Relaxed crystal structures

CmZnPO (R-3m), relaxed in r2SCAN:
{"group": "R-3m", "cell": {"a": 3.945, "c": 30.802}, "sites": [["Cm", "6c", 0, 0, 0.1186], ["Zn", "6c", 0, 0, 0.3038], ["P", "6c", 0, 0, 0.3862], ["O", "6c", 0, 0, 0.1946]]}

Zn4Ge5P6Te (F-43m), relaxed in r2SCAN:
{"group": "F-43m", "cell": {"a": 11.075}, "sites": [["Te", "4a", 0, 0, 0], ["Ge", "4b", 0.5, 0.5, 0.5], ["Zn", "16e", 0.1306, 0.1306, 0.1306], ["Ge", "16e", 0.6302, 0.6302, 0.6302], ["P", "24g", 0.9994, 0.25, 0.25]]}

Zn3Si7P6 (I-43m), relaxed in r2SCAN:
{"group": "I-43m", "cell": {"a": 10.945}, "sites": [["Zn", "12d", 0.25, 0.5, 0], ["Si", "12e", 0.259, 0, 0], ["Si", "8c", 0.2353, 0.2353, 0.2353], ["Si", "8c", 0.1054, 0.1054, 0.1054], ["P", "24g", 0.1228, 0.1228, 0.375]]}

Zn3Si7P6 (I-43m), relaxed in r2SCAN:
{"group": "I-43m", "cell": {"a": 10.728}, "sites": [["Zn", "12d", 0.25, 0.5, 0], ["Si", "12e", 0.2495, 0, 0], ["Si", "8c", 0.2602, 0.2602, 0.2602], ["Si", "8c", 0.1298, 0.1298, 0.1298], ["P", "24g", 0.3782, 0.3782, 0.1301]]}

Zn3Ge7P6 (I-43m), relaxed in r2SCAN:
{"group": "I-43m", "cell": {"a": 10.973}, "sites": [["Zn", "12d", 0.25, 0.5, 0], ["Ge", "12e", 0.2544, 0, 0], ["Ge", "8c", 0.2607, 0.2607, 0.2607], ["Ge", "8c", 0.1303, 0.1303, 0.1303], ["P", "24g", 0.3775, 0.3775, 0.1238]]}

Zn3Ge7P6 (I-43m), relaxed in HSE06:
{"group": "I-43m", "cell": {"a": 11.01}, "sites": [["Zn", "12d", 0.25, 0.5, 0], ["Ge", "12e", 0.2536, 0, 0], ["Ge", "8c", 0.2609, 0.2609, 0.2609], ["Ge", "8c", 0.1304, 0.1304, 0.1304], ["P", "24g", 0.3776, 0.3776, 0.1254]]}

Zn3Sn2Ge5P6 (I-43m), relaxed in r2SCAN:
{"group": "I-43m", "cell": {"a": 11.213}, "sites": [["Zn", "12d", 0.25, 0.5, 0], ["Ge", "12e", 0.2545, 0, 0], ["Sn", "8c", 0.26, 0.26, 0.26], ["Ge", "8c", 0.1255, 0.1255, 0.1255], ["P", "24g", 0.383, 0.383, 0.1192]]}

Zn3Sn5Ge2P6 (I-43m), relaxed in r2SCAN:
{"group": "I-43m", "cell": {"a": 11.548}, "sites": [["Zn", "12d", 0.25, 0.5, 0], ["Sn", "12e", 0.2626, 0, 0], ["Sn", "8c", 0.2587, 0.2587, 0.2587], ["Ge", "8c", 0.1292, 0.1292, 0.1292], ["P", "24g", 0.3748, 0.3748, 0.1109]]}

Zn5Sn3P6Te2 (I-43m), relaxed in r2SCAN:
{"group": "I-43m", "cell": {"a": 11.525}, "sites": [["Sn", "12d", 0.25, 0.5, 0], ["Zn", "12e", 0.2685, 0, 0], ["Zn", "8c", 0.2574, 0.2574, 0.2574], ["Te", "8c", 0.1273, 0.1273, 0.1273], ["P", "24g", 0.3744, 0.3744, 0.1315]]}

Zn3Ge7P6 (P-42m), relaxed in r2SCAN:
{"group": "P-42m", "cell": {"a": 10.954, "c": 5.503}, "sites": [["Ge", "1a", 0, 0, 0], ["Ge", "1d", 0.5, 0.5, 0], ["Zn", "2e", 0.5, 0, 0], ["Zn", "4j", 0.2532, 0.5, 0.5], ["Ge", "4k", 0.2568, 0, 0.5], ["Ge", "4n", 0.254, 0.254, -0.0229], ["Ge", "4n", 0.1295, 0.1295, 0.2478], ["P", "4n", 0.3763, 0.3763, 0.2413], ["P", "8o", 0.3803, 0.1254, 0.7437]]}

Zn3Ge7P6 (P-4m2), relaxed in r2SCAN:
{"group": "P-4m2", "cell": {"a": 3.869, "c": 22.043}, "sites": [["Ge", "1a", 0, 0, 0], ["Ge", "2g", 0, 0.5, 0.0659], ["Ge", "2f", 0.5, 0.5, 0.1317], ["P", "2g", 0, 0.5, 0.8057], ["Zn", "2e", 0, 0, 0.2548], ["P", "2g", 0, 0.5, 0.315], ["Ge", "2f", 0.5, 0.5, 0.3774], ["P", "2g", 0, 0.5, 0.5603], ["Zn", "1d", 0, 0, 0.5]]}
